Relaxed structures from a DFT study of Hf on Al's site next to a vacancy of Al in AlN (P63mc)

They can include metastable forms and reference structures, such as a clean host or a free molecule. Learned potentials proposed many of the starting structures, and made any amorphous part.

A periodic cell (Al148HfN150, net moment 2 μB), relaxed in DD-r2SCAN (23.6% exact exchange):
299
Lattice="15.468 0 0 -7.734 13.3956 0 0 0 14.8518" pbc="T T T"
Al 3.098 1.789 0
Al 6.176 1.792 0.004
Al 9.226 1.811 0.04
Al 12.431 1.8 0.028
Al -1.54 4.471 -0.001
Al 4.64 4.459 0
Al 7.732 4.465 0.001
Al 10.828 4.461 0
Al -0.002 7.134 -0.001
Al -1.544 9.824 0
Al 1.563 9.766 0.028
Al -3.095 12.503 0.001
Al -0.049 12.536 0.04
N 4.617 9.629 1.833
N 6.343 12.619 1.833
N 0.027 1.823 1.887
N 3.098 1.791 1.89
N 6.177 1.791 1.894
N 9.236 1.836 1.907
N 12.376 1.79 1.905
N -1.547 4.469 1.892
N 1.548 4.464 1.889
N 4.638 4.458 1.89
N 7.726 4.471 1.891
N 10.824 4.469 1.894
N -3.096 7.145 1.89
N -0.004 7.142 1.892
N 3.074 7.101 1.887
N 6.197 7.108 1.888
N 9.278 7.145 1.89
N -4.643 9.824 1.89
N -1.553 9.823 1.894
N 1.544 9.819 1.905
N 7.722 9.83 1.882
N -6.152 12.511 1.888
N -3.103 12.506 1.891
N -0.066 12.516 1.907
N 2.883 12.623 2.002
Hf 4.564 11.653 2.115
Al 1.556 0.901 2.474
Al 4.636 0.894 2.478
Al 7.717 0.902 2.497
Al 10.774 0.955 2.493
Al 13.96 0.956 2.487
Al 0.006 3.59 2.481
Al 3.092 3.572 2.476
Al 6.184 3.574 2.478
Al 9.267 3.601 2.491
Al 12.372 3.584 2.483
Al 1.534 6.236 2.481
Al 4.638 6.239 2.474
Al 7.738 6.244 2.481
Al -1.552 6.254 2.478
Al 10.826 6.256 2.476
Al -3.099 8.928 2.476
Al -0.012 8.925 2.483
Al 3.058 8.865 2.487
Al 6.202 8.881 2.469
Al 9.277 8.932 2.47
Al -4.633 11.609 2.481
Al -1.579 11.606 2.491
Al 1.466 11.624 2.493
Al 7.784 11.62 2.469
N 4.642 11.608 4.302
N 1.544 0.896 4.367
N 4.636 0.894 4.369
N 7.727 0.896 4.383
N 10.819 0.933 4.389
N 13.922 0.905 4.368
N -0.002 3.577 4.371
N 3.09 3.573 4.368
N 6.184 3.575 4.369
N 9.274 3.586 4.379
N 12.373 3.582 4.371
N 1.541 6.249 4.371
N -1.551 6.253 4.368
N 4.636 6.251 4.367
N 7.731 6.254 4.371
N 10.824 6.256 4.366
N -3.1 8.93 4.366
N -0.01 8.926 4.371
N 3.083 8.922 4.368
N 6.186 8.926 4.356
N 9.275 8.933 4.362
N -4.645 11.61 4.371
N -1.563 11.608 4.379
N 1.507 11.596 4.389
N 7.737 11.612 4.356
Al 4.636 9.829 4.926
Al 7.728 9.826 4.946
Al 3.08 12.51 4.889
Al 6.18 12.502 4.926
Al 0.002 1.791 4.958
Al 3.091 1.788 4.952
Al 6.179 1.79 4.957
Al 9.271 1.8 4.968
Al 12.372 1.796 4.96
Al -1.548 4.47 4.955
Al 1.545 4.465 4.957
Al 4.637 4.466 4.952
Al 7.727 4.471 4.959
Al 10.825 4.472 4.956
Al -3.098 7.146 4.953
Al -0.005 7.142 4.955
Al 3.09 7.139 4.958
Al 6.183 7.145 4.953
Al 9.278 7.148 4.951
Al -4.646 9.823 4.951
Al -1.555 9.822 4.956
Al 1.536 9.82 4.96
Al -6.19 12.505 4.953
Al -3.103 12.505 4.96
Al -0.017 12.503 4.968
N -0.001 1.787 6.846
N 3.091 1.787 6.842
N 6.18 1.789 6.845
N -1.548 4.468 6.844
N 1.545 4.465 6.845
N 4.637 4.466 6.842
N 7.729 4.469 6.847
N 10.826 4.469 6.845
N -3.096 7.145 6.843
N -0.003 7.143 6.844
N 3.092 7.144 6.846
N 6.184 7.148 6.843
N 9.279 7.147 6.841
N -4.644 9.823 6.841
N -1.551 9.822 6.845
N 4.638 9.828 6.823
N 7.729 9.826 6.839
N -6.193 12.503 6.843
N -3.1 12.504 6.847
N 3.093 12.502 6.81
N 6.182 12.502 6.823
N 9.275 1.791 6.855
N 12.376 1.789 6.851
N 1.545 9.82 6.851
N -0.008 12.505 6.855
Al 1.546 0.894 7.426
Al 4.636 0.894 7.429
Al 7.727 0.897 7.428
Al 10.826 0.885 7.416
Al 13.92 0.887 7.425
Al -0.003 3.573 7.428
Al 3.092 3.573 7.427
Al 6.183 3.574 7.429
Al 9.279 3.577 7.429
Al 12.373 3.575 7.427
Al -1.55 6.252 7.429
Al 1.544 6.252 7.428
Al 4.639 6.251 7.426
Al 7.731 6.255 7.426
Al 10.825 6.254 7.428
Al -3.098 8.93 7.428
Al -0.004 8.929 7.427
Al 3.098 8.933 7.425
Al 6.179 8.937 7.425
Al 9.276 8.933 7.424
Al -4.646 11.609 7.426
Al -1.553 11.608 7.429
Al 1.552 11.614 7.416
Al 4.634 11.613 7.413
Al 7.724 11.613 7.425
N 1.548 0.894 9.314
N 4.639 0.893 9.318
N 7.728 0.896 9.313
N 10.828 0.884 9.318
N 13.923 0.884 9.318
N -0.001 3.572 9.316
N 3.093 3.572 9.316
N 6.186 3.572 9.318
N 9.281 3.575 9.317
N 12.374 3.575 9.315
N 4.64 6.249 9.314
N -1.549 6.252 9.318
N 1.545 6.252 9.316
N 7.734 6.253 9.315
N 10.827 6.252 9.318
N -3.095 8.93 9.318
N -0.003 8.929 9.315
N 3.102 8.932 9.318
N 6.18 8.935 9.32
N 9.279 8.931 9.314
N -4.642 11.608 9.315
N -1.55 11.607 9.317
N 1.554 11.613 9.318
N 4.64 11.609 9.31
N 7.726 11.612 9.32
Al 0.001 1.785 9.896
Al 3.093 1.786 9.901
Al 6.185 1.787 9.902
Al 9.277 1.786 9.887
Al 12.377 1.787 9.886
Al -1.548 4.465 9.901
Al 1.546 4.465 9.899
Al 4.64 4.464 9.901
Al 7.733 4.466 9.899
Al 10.828 4.466 9.902
Al -3.095 7.144 9.903
Al -0.001 7.144 9.901
Al 3.095 7.143 9.896
Al 6.185 7.144 9.895
Al 9.28 7.145 9.9
Al -4.642 9.823 9.9
Al -1.548 9.822 9.902
Al 1.547 9.819 9.886
Al 4.64 9.836 9.926
Al 7.733 9.824 9.897
Al -6.188 12.503 9.895
Al -3.095 12.502 9.899
Al -0.002 12.505 9.887
Al 3.107 12.494 9.915
Al 6.176 12.496 9.926
N 0.007 1.788 11.784
N 3.097 1.786 11.79
N 6.188 1.785 11.793
N 9.276 1.784 11.774
N 12.38 1.79 11.771
N -1.546 4.465 11.791
N 1.549 4.463 11.788
N 4.641 4.462 11.79
N 7.735 4.461 11.788
N 10.829 4.462 11.794
N -3.093 7.144 11.793
N 0 7.143 11.791
N 3.095 7.136 11.784
N 6.188 7.135 11.781
N 9.283 7.142 11.79
N -4.638 9.822 11.79
N -1.544 9.823 11.794
N 1.546 9.816 11.771
N 4.639 9.833 11.826
N 7.74 9.819 11.785
N -6.179 12.505 11.781
N -3.09 12.503 11.788
N -0.001 12.507 11.774
N 3.11 12.493 11.829
N 6.178 12.497 11.826
Al 10.83 0.891 12.327
Al 1.55 11.607 12.327
Al 1.55 0.892 12.371
Al 4.641 0.892 12.374
Al 7.736 0.891 12.37
Al 13.925 0.902 12.361
Al 0.002 3.573 12.371
Al 3.094 3.571 12.373
Al 6.188 3.571 12.374
Al 9.281 3.567 12.371
Al 12.377 3.569 12.374
Al 1.547 6.248 12.371
Al 4.642 6.248 12.371
Al 7.737 6.247 12.37
Al 10.829 6.249 12.377
Al -1.546 6.25 12.374
Al -3.091 8.93 12.377
Al 0.003 8.929 12.374
Al 3.087 8.922 12.361
Al 6.197 8.92 12.366
Al 9.285 8.927 12.375
Al -4.636 11.609 12.37
Al -1.543 11.611 12.371
Al 7.747 11.605 12.366
Al 4.638 11.61 12.534
N 13.946 0.918 14.246
N 10.825 1.147 14.193
N 3.083 8.895 14.246
N 6.229 8.872 14.246
N 1.325 11.484 14.193
N 7.805 11.602 14.246
N 1.558 0.895 14.264
N 4.641 0.892 14.267
N 7.725 0.897 14.269
N 0.005 3.579 14.261
N 3.095 3.571 14.265
N 6.187 3.571 14.267
N 9.276 3.577 14.264
N 12.384 3.578 14.269
N 1.542 6.243 14.261
N 4.643 6.24 14.264
N 7.746 6.236 14.26
N 10.831 6.247 14.268
N -1.548 6.251 14.266
N -3.089 8.929 14.268
N -0.001 8.918 14.269
N 9.292 8.924 14.266
N -4.622 11.605 14.26
N -1.554 11.61 14.264
N 4.792 11.521 14.413
Al 0.021 1.799 14.847
Al 1.549 4.463 14.85
Al -3.093 7.144 14.85
Al 3.092 7.118 14.847
Al 6.202 7.113 14.848
Al 9.284 7.14 14.848
Al 4.666 9.735 14.783
Al -4.636 9.822 14.848
Al 7.739 9.82 14.835
Al -6.153 12.505 14.848
Al 6.276 12.523 14.783

A periodic cell (Al148HfN150, charge -1, net moment 1 μB), relaxed in DD-r2SCAN (23.6% exact exchange):
299
Lattice="15.468 0 0 -7.734 13.3956 0 0 0 14.8518" pbc="T T T"
Al -1.543 4.475 0.005
Al 1.546 4.461 0
Al 4.636 4.462 0.002
Al 7.721 4.48 0.004
Al -3.097 7.146 0.001
Al -0.014 7.121 0.012
Al 3.093 7.13 0.009
Al 6.195 7.125 0.007
Al 9.28 7.144 0.001
Al 1.501 9.75 0.031
Al -4.642 9.823 0.001
Al -1.56 9.827 0.006
Al 4.681 9.759 0.015
Al 7.744 9.816 0
Al -6.176 12.504 0.006
Al -3.117 12.503 -0.001
N 3.112 12.511 1.825
N -0.005 1.784 1.887
N 3.087 1.788 1.889
N 6.176 1.794 1.889
N 9.272 1.796 1.886
N 12.376 1.794 1.88
N -1.549 4.463 1.896
N 1.543 4.461 1.892
N 4.635 4.464 1.893
N 7.729 4.469 1.897
N 10.825 4.467 1.891
N -3.096 7.141 1.894
N -0.007 7.129 1.902
N 3.095 7.132 1.898
N 6.187 7.139 1.898
N 9.278 7.143 1.893
N -4.645 9.822 1.894
N -1.552 9.819 1.9
N 1.542 9.768 1.925
N 4.644 9.809 1.897
N 7.733 9.821 1.894
N -6.191 12.504 1.897
N -3.111 12.505 1.895
N -0.043 12.519 1.901
N 6.195 12.501 1.883
Al 10.824 0.887 2.444
Al 1.537 11.606 2.373
Al 4.633 11.613 2.45
Al 1.543 0.894 2.475
Al 4.636 0.894 2.472
Al 7.723 0.895 2.47
Al 13.915 0.891 2.47
Al -0.003 3.569 2.476
Al 3.09 3.57 2.476
Al 6.182 3.571 2.475
Al 9.277 3.574 2.479
Al 12.37 3.573 2.477
Al -1.553 6.246 2.483
Al 1.544 6.246 2.48
Al 4.64 6.245 2.481
Al 7.734 6.25 2.482
Al 10.825 6.251 2.476
Al -3.098 8.929 2.476
Al -0.011 8.917 2.492
Al 3.094 8.918 2.491
Al 6.19 8.926 2.485
Al 9.28 8.929 2.477
Al -4.646 11.609 2.479
Al -1.56 11.612 2.477
Al 7.733 11.607 2.48
N 10.826 0.891 4.343
N 1.548 11.61 4.314
N 4.638 11.61 4.348
N 1.544 0.894 4.366
N 4.637 0.895 4.363
N 7.733 0.899 4.363
N 13.917 0.891 4.364
N -0.002 3.57 4.366
N 3.091 3.571 4.367
N 6.184 3.573 4.366
N 9.28 3.573 4.368
N 12.372 3.569 4.368
N -1.551 6.248 4.371
N 1.546 6.248 4.37
N 4.64 6.248 4.37
N 7.733 6.251 4.371
N 10.825 6.251 4.366
N -3.1 8.927 4.366
N -0.007 8.924 4.379
N 3.099 8.926 4.379
N 6.188 8.929 4.373
N 9.279 8.929 4.367
N -4.645 11.608 4.368
N -1.555 11.607 4.367
N 7.73 11.61 4.37
Al -0.004 1.784 4.95
Al 6.187 1.784 4.948
Al 9.284 1.78 4.946
Al -1.553 9.824 4.949
Al 1.545 9.838 4.933
Al -3.095 12.504 4.95
Al 0.008 12.497 4.927
Al 3.083 12.499 4.93
Al 3.093 1.785 4.952
Al 12.364 1.779 4.95
Al -1.549 4.462 4.952
Al 1.545 4.463 4.954
Al 4.639 4.462 4.954
Al 7.732 4.462 4.951
Al 10.825 4.465 4.95
Al -3.096 7.144 4.953
Al -0.002 7.141 4.955
Al 3.093 7.142 4.955
Al 6.185 7.143 4.954
Al 9.28 7.144 4.952
Al -4.642 9.824 4.952
Al 4.64 9.831 4.952
Al 7.734 9.823 4.952
Al -6.189 12.504 4.951
Al 6.176 12.5 4.952
N -0.001 1.786 6.839
N 3.094 1.786 6.842
N 6.186 1.786 6.834
N 9.289 1.783 6.839
N 12.367 1.782 6.845
N -1.547 4.464 6.84
N 1.547 4.465 6.844
N 4.64 4.464 6.843
N 7.733 4.464 6.839
N 10.827 4.468 6.838
N -3.095 7.145 6.841
N 0.001 7.142 6.841
N 3.093 7.142 6.841
N 6.186 7.144 6.842
N 9.281 7.145 6.841
N -4.641 9.824 6.84
N -1.552 9.822 6.832
N 1.546 9.836 6.836
N 4.643 9.833 6.845
N 7.736 9.823 6.839
N -6.187 12.504 6.839
N -3.094 12.506 6.835
N 0.008 12.499 6.823
N 3.092 12.504 6.828
N 6.18 12.5 6.846
Al 1.548 0.893 7.426
Al 4.645 0.892 7.43
Al 7.735 0.887 7.42
Al 13.919 0.893 7.424
Al 0 3.572 7.427
Al 3.094 3.571 7.429
Al 6.188 3.567 7.428
Al 9.281 3.569 7.421
Al 12.371 3.572 7.421
Al 7.734 6.25 7.424
Al -1.548 6.253 7.425
Al 1.546 6.252 7.429
Al 4.64 6.25 7.427
Al 10.828 6.252 7.427
Al -3.092 8.934 7.427
Al -0.003 8.936 7.411
Al 3.092 8.934 7.411
Al 6.188 8.933 7.422
Al 9.283 8.931 7.426
Al -4.636 11.612 7.425
Al -1.54 11.612 7.42
Al 1.552 11.625 7.449
Al 7.734 11.61 7.421
Al 10.824 0.878 7.453
Al 4.624 11.619 7.454
N 1.55 0.895 9.315
N 4.644 0.893 9.318
N 7.735 0.9 9.292
N 13.928 0.899 9.31
N 0.002 3.576 9.316
N 3.093 3.574 9.319
N 6.187 3.573 9.314
N 9.282 3.581 9.307
N 12.376 3.582 9.307
N -1.546 6.256 9.314
N 1.547 6.255 9.32
N 4.64 6.252 9.316
N 7.736 6.253 9.312
N 10.829 6.254 9.316
N -3.095 8.93 9.315
N -0.005 8.933 9.295
N 3.097 8.929 9.296
N 6.194 8.928 9.309
N 9.283 8.93 9.315
N -4.637 11.61 9.311
N -1.549 11.602 9.293
N 1.562 11.624 9.345
N 7.743 11.608 9.306
N 10.828 0.881 9.353
N 4.63 11.617 9.354
Al 0.005 1.789 9.902
Al 3.101 1.784 9.905
Al 6.199 1.778 9.914
Al 9.266 1.788 9.891
Al 12.381 1.794 9.893
Al -1.545 4.471 9.897
Al 1.549 4.469 9.904
Al 4.643 4.464 9.902
Al 7.733 4.465 9.897
Al 10.827 4.467 9.898
Al -3.093 7.149 9.901
Al 6.189 7.143 9.896
Al 9.282 7.145 9.899
Al -0.001 7.156 9.898
Al 3.095 7.152 9.9
Al -4.637 9.828 9.9
Al -1.545 9.835 9.899
Al 1.543 9.841 9.854
Al 4.641 9.816 9.886
Al 7.738 9.825 9.897
Al -6.178 12.503 9.898
Al -3.078 12.498 9.911
Al 6.2 12.507 9.892
Al -0.004 12.506 9.967
Al 3.076 12.497 10.074
N 1.549 9.568 11.715
N 0.009 1.795 11.793
N 3.094 1.791 11.794
N 6.176 1.822 11.799
N 9.264 1.822 11.77
N 12.416 1.848 11.772
N -1.535 4.483 11.786
N 1.549 4.473 11.795
N 4.636 4.473 11.792
N 7.728 4.479 11.786
N 10.827 4.477 11.79
N -3.096 7.148 11.793
N -0.006 7.145 11.79
N 3.103 7.142 11.795
N 6.192 7.138 11.787
N 9.28 7.146 11.791
N -4.646 9.822 11.791
N -1.564 9.822 11.79
N 4.67 9.796 11.771
N 7.745 9.82 11.79
N -6.174 12.506 11.786
N -3.131 12.499 11.793
N 6.268 12.511 11.771
N -0.158 12.585 11.751
N 3.273 12.594 11.957
Al 10.842 0.986 12.306
Al 4.745 11.586 12.31
Al 1.553 0.893 12.372
Al 4.652 0.887 12.367
Al 7.733 0.86 12.362
Al 13.923 0.896 12.359
Al 0.002 3.579 12.373
Al 3.095 3.573 12.374
Al 6.185 3.58 12.377
Al 9.27 3.587 12.37
Al 12.386 3.605 12.373
Al 4.646 6.248 12.376
Al -1.549 6.258 12.376
Al 1.545 6.261 12.376
Al 7.736 6.252 12.375
Al 10.827 6.258 12.376
Al -3.1 8.937 12.378
Al -0.058 8.927 12.409
Al 3.15 8.922 12.406
Al 6.21 8.916 12.374
Al 9.286 8.928 12.377
Al -4.64 11.61 12.378
Al -1.533 11.634 12.369
Al 7.772 11.607 12.375
N 10.803 1.097 14.208
N 4.81 11.484 14.212
N 1.543 0.893 14.268
N 4.632 0.895 14.268
N 7.729 0.902 14.275
N 13.908 0.886 14.26
N -0.003 3.572 14.268
N 3.09 3.573 14.268
N 6.182 3.582 14.272
N 9.26 3.62 14.264
N 12.385 3.611 14.265
N -1.554 6.247 14.268
N 1.544 6.248 14.272
N 4.641 6.247 14.271
N 7.736 6.254 14.267
N 10.826 6.259 14.268
N -3.104 8.925 14.271
N -0.04 8.883 14.28
N 3.102 8.921 14.284
N 6.217 8.89 14.266
N 9.285 8.925 14.269
N -4.654 11.604 14.272
N -1.613 11.597 14.272
N 7.772 11.6 14.267
N 1.367 11.482 14.465
Hf 3.026 12.46 14.463
Al -0.004 1.784 14.846
Al 3.091 1.787 14.848
Al 6.181 1.788 14.844
Al 9.235 1.848 14.849
Al 12.386 1.836 14.844
Al 10.823 4.476 14.848
Al -0.078 12.49 14.834
Al 6.239 12.491 14.848

A periodic cell (Al148HfN150, charge -2), relaxed in DD-r2SCAN (23.6% exact exchange):
299
Lattice="15.468 0 0 -7.734 13.3956 0 0 0 14.8518" pbc="T T T"
Al 9.233 1.851 0
Al -1.544 4.475 0.006
Al 4.634 4.463 0.003
Al 7.72 4.482 0.006
Al -3.095 7.147 -0.001
Al 6.193 7.125 0.006
Al 9.28 7.145 0.001
Al -4.64 9.822 -0.001
Al 4.672 9.752 0
Al -6.178 12.502 0.006
N 3.121 12.519 1.818
N -0.007 1.783 1.888
N 3.085 1.787 1.89
N 6.173 1.797 1.891
N 9.27 1.799 1.89
N 12.377 1.797 1.882
N -1.55 4.462 1.898
N 1.542 4.458 1.89
N 4.634 4.462 1.896
N 7.728 4.47 1.899
N 10.824 4.467 1.893
N -3.098 7.141 1.894
N -0.009 7.126 1.894
N 3.095 7.128 1.891
N 6.187 7.138 1.899
N 9.278 7.143 1.895
N -4.646 9.822 1.894
N -1.554 9.82 1.893
N 1.542 9.763 1.907
N 4.646 9.809 1.89
N 7.733 9.821 1.893
N -6.193 12.503 1.898
N -3.115 12.505 1.894
N -0.056 12.53 1.907
N 6.197 12.501 1.882
Al 1.539 11.606 2.328
Al 10.824 0.883 2.441
Al 4.629 11.613 2.441
Al 1.542 0.893 2.475
Al 4.634 0.893 2.472
Al 7.721 0.898 2.474
Al 13.913 0.889 2.47
Al -0.003 3.569 2.475
Al 3.088 3.57 2.476
Al 6.18 3.573 2.477
Al 9.277 3.575 2.481
Al 12.37 3.573 2.478
Al -1.552 6.248 2.478
Al 1.543 6.247 2.472
Al 4.637 6.246 2.477
Al 7.733 6.251 2.483
Al 10.826 6.252 2.476
Al -3.095 8.931 2.472
Al -0.007 8.918 2.475
Al 3.09 8.918 2.474
Al 6.186 8.927 2.481
Al 9.28 8.93 2.476
Al -4.647 11.609 2.478
Al -1.562 11.611 2.475
Al 7.731 11.607 2.478
N 10.825 0.892 4.343
N 1.548 11.611 4.293
N 4.637 11.609 4.343
N 1.543 0.894 4.366
N 4.635 0.894 4.363
N 7.732 0.902 4.366
N 13.915 0.891 4.365
N -0.002 3.57 4.366
N 3.09 3.571 4.367
N 6.183 3.574 4.368
N 9.279 3.574 4.37
N 12.371 3.569 4.37
N -1.552 6.248 4.368
N 1.545 6.247 4.363
N 4.639 6.248 4.368
N 7.733 6.252 4.372
N 10.825 6.251 4.367
N -3.1 8.927 4.362
N -0.009 8.924 4.365
N 3.099 8.926 4.366
N 6.187 8.929 4.37
N 9.278 8.93 4.367
N -4.647 11.609 4.368
N -1.558 11.607 4.365
N 7.729 11.61 4.37
Al 9.284 1.78 4.948
Al -1.55 9.823 4.946
Al 1.544 9.84 4.92
Al 4.635 9.831 4.948
Al 0.012 12.493 4.92
Al 3.077 12.494 4.924
Al -0.006 1.784 4.951
Al 3.092 1.785 4.953
Al 6.186 1.784 4.95
Al 12.361 1.777 4.951
Al -1.549 4.464 4.952
Al 1.544 4.466 4.953
Al 4.637 4.464 4.954
Al 7.731 4.463 4.953
Al 10.825 4.465 4.952
Al -3.095 7.146 4.951
Al -0.001 7.145 4.95
Al 3.09 7.146 4.95
Al 6.183 7.144 4.953
Al 9.28 7.145 4.953
Al -4.641 9.823 4.951
Al 7.732 9.823 4.952
Al -6.191 12.503 4.952
Al -3.094 12.503 4.95
Al 6.172 12.497 4.951
N -0.002 1.786 6.84
N 3.093 1.786 6.843
N 6.184 1.786 6.834
N 9.29 1.783 6.839
N 12.365 1.781 6.847
N -1.547 4.465 6.84
N 1.546 4.466 6.843
N 4.638 4.465 6.842
N 7.732 4.465 6.84
N 10.826 4.469 6.838
N -3.095 7.145 6.839
N 0.001 7.143 6.835
N 3.091 7.143 6.834
N 6.185 7.144 6.84
N 9.28 7.145 6.841
N -4.641 9.823 6.839
N -1.551 9.822 6.827
N 1.546 9.836 6.817
N 4.642 9.834 6.839
N 7.735 9.822 6.838
N -6.188 12.504 6.839
N -3.095 12.506 6.835
N 0.009 12.497 6.817
N 3.089 12.501 6.824
N 6.177 12.499 6.847
Al 1.547 0.893 7.428
Al 4.645 0.89 7.433
Al 7.735 0.882 7.42
Al 13.917 0.892 7.425
Al -0.001 3.574 7.428
Al 3.093 3.573 7.431
Al 6.186 3.567 7.43
Al 9.281 3.568 7.423
Al 12.371 3.572 7.422
Al -1.544 6.257 7.427
Al 1.546 6.258 7.433
Al 4.634 6.254 7.43
Al 7.732 6.251 7.425
Al 10.829 6.253 7.428
Al -3.088 8.935 7.429
Al 0.004 8.941 7.421
Al 3.084 8.939 7.42
Al 6.183 8.934 7.423
Al 9.282 8.932 7.428
Al -4.635 11.611 7.427
Al -1.537 11.61 7.421
Al 7.731 11.609 7.422
Al 10.821 0.871 7.457
Al 1.551 11.613 7.462
Al 4.617 11.616 7.457
N 1.549 0.895 9.317
N 4.643 0.893 9.32
N 7.735 0.902 9.289
N 13.927 0.898 9.311
N 0.001 3.575 9.317
N 3.093 3.573 9.319
N 6.186 3.573 9.314
N 9.282 3.582 9.307
N 12.375 3.581 9.306
N -1.546 6.255 9.312
N 1.547 6.255 9.32
N 4.64 6.251 9.314
N 7.736 6.253 9.312
N 10.828 6.255 9.315
N -3.096 8.93 9.314
N -0.009 8.933 9.291
N 3.101 8.928 9.289
N 6.195 8.928 9.307
N 9.283 8.931 9.315
N -4.637 11.609 9.312
N -1.549 11.602 9.291
N 1.559 11.618 9.345
N 7.741 11.607 9.306
N 10.826 0.879 9.358
N 4.626 11.617 9.358
Al 0.003 1.789 9.905
Al 3.101 1.784 9.908
Al 6.2 1.776 9.916
Al 9.264 1.786 9.891
Al 12.378 1.793 9.894
Al -1.545 4.474 9.899
Al 1.548 4.474 9.908
Al 4.642 4.467 9.905
Al 7.731 4.465 9.898
Al 10.827 4.467 9.899
Al -3.089 7.15 9.903
Al 6.185 7.143 9.898
Al 9.281 7.146 9.9
Al 0.003 7.166 9.914
Al 3.091 7.162 9.916
Al -4.634 9.826 9.903
Al -1.535 9.831 9.904
Al 4.632 9.81 9.891
Al 7.735 9.823 9.899
Al -6.179 12.501 9.899
Al -3.074 12.495 9.914
Al 6.194 12.504 9.894
Al 1.544 9.829 9.973
Al 0.003 12.499 9.973
Al 3.061 12.485 10.089
N 1.555 9.614 11.748
N -0.179 12.616 11.748
N 0.007 1.791 11.795
N 3.093 1.788 11.796
N 6.171 1.831 11.8
N 9.262 1.83 11.77
N 12.417 1.853 11.771
N -1.541 4.476 11.787
N 1.548 4.465 11.796
N 4.64 4.466 11.794
N 7.728 4.481 11.787
N 10.826 4.478 11.792
N -3.101 7.145 11.793
N -0.025 7.115 11.795
N 3.123 7.109 11.8
N 6.197 7.133 11.787
N 9.281 7.145 11.791
N -4.644 9.819 11.793
N -1.558 9.818 11.79
N 4.668 9.787 11.77
N 7.744 9.817 11.792
N -6.175 12.503 11.787
N -3.132 12.497 11.795
N 6.266 12.508 11.771
N 3.283 12.613 11.975
Al 10.843 1 12.306
Al 4.74 11.571 12.306
Al 1.552 0.891 12.372
Al 4.655 0.884 12.367
Al 7.726 0.873 12.364
Al 13.918 0.892 12.359
Al 0 3.579 12.372
Al 3.095 3.574 12.373
Al 6.184 3.583 12.379
Al 9.269 3.591 12.372
Al 12.386 3.606 12.375
Al 4.648 6.244 12.379
Al -1.55 6.256 12.378
Al 1.545 6.27 12.367
Al 7.737 6.254 12.376
Al 10.827 6.26 12.377
Al -3.085 8.937 12.376
Al 0.026 8.947 12.365
Al 3.071 8.935 12.364
Al 6.197 8.913 12.372
Al 9.287 8.927 12.377
Al -4.639 11.606 12.378
Al -1.521 11.625 12.365
Al 7.768 11.604 12.375
N 10.8 1.108 14.209
N 4.812 11.479 14.209
N 1.541 0.891 14.269
N 4.631 0.895 14.269
N 7.725 0.913 14.278
N 13.905 0.885 14.261
N -0.005 3.569 14.269
N 3.09 3.571 14.269
N 6.181 3.584 14.276
N 9.259 3.623 14.266
N 12.383 3.611 14.267
N -1.56 6.242 14.272
N 1.543 6.243 14.269
N 4.647 6.242 14.276
N 7.737 6.254 14.269
N 10.824 6.259 14.27
N -3.105 8.925 14.271
N -0.043 8.88 14.271
N 3.105 8.914 14.278
N 6.22 8.887 14.266
N 9.285 8.925 14.27
N -4.656 11.604 14.272
N -1.613 11.599 14.271
N 7.771 11.599 14.267
Hf 3.022 12.462 14.424
N 1.365 11.505 14.534
Al -0.007 1.783 14.845
Al 3.09 1.786 14.847
Al 6.177 1.792 14.846
Al 12.383 1.836 14.846
Al 1.544 4.463 14.847
Al 10.822 4.477 14.85
Al -0.014 7.127 14.848
Al 3.093 7.134 14.846
Al 1.502 9.749 14.841
Al -1.55 9.823 14.842
Al 7.741 9.814 14.85
Al -3.117 12.501 14.848
Al -0.088 12.502 14.841
Al 6.234 12.486 14.846
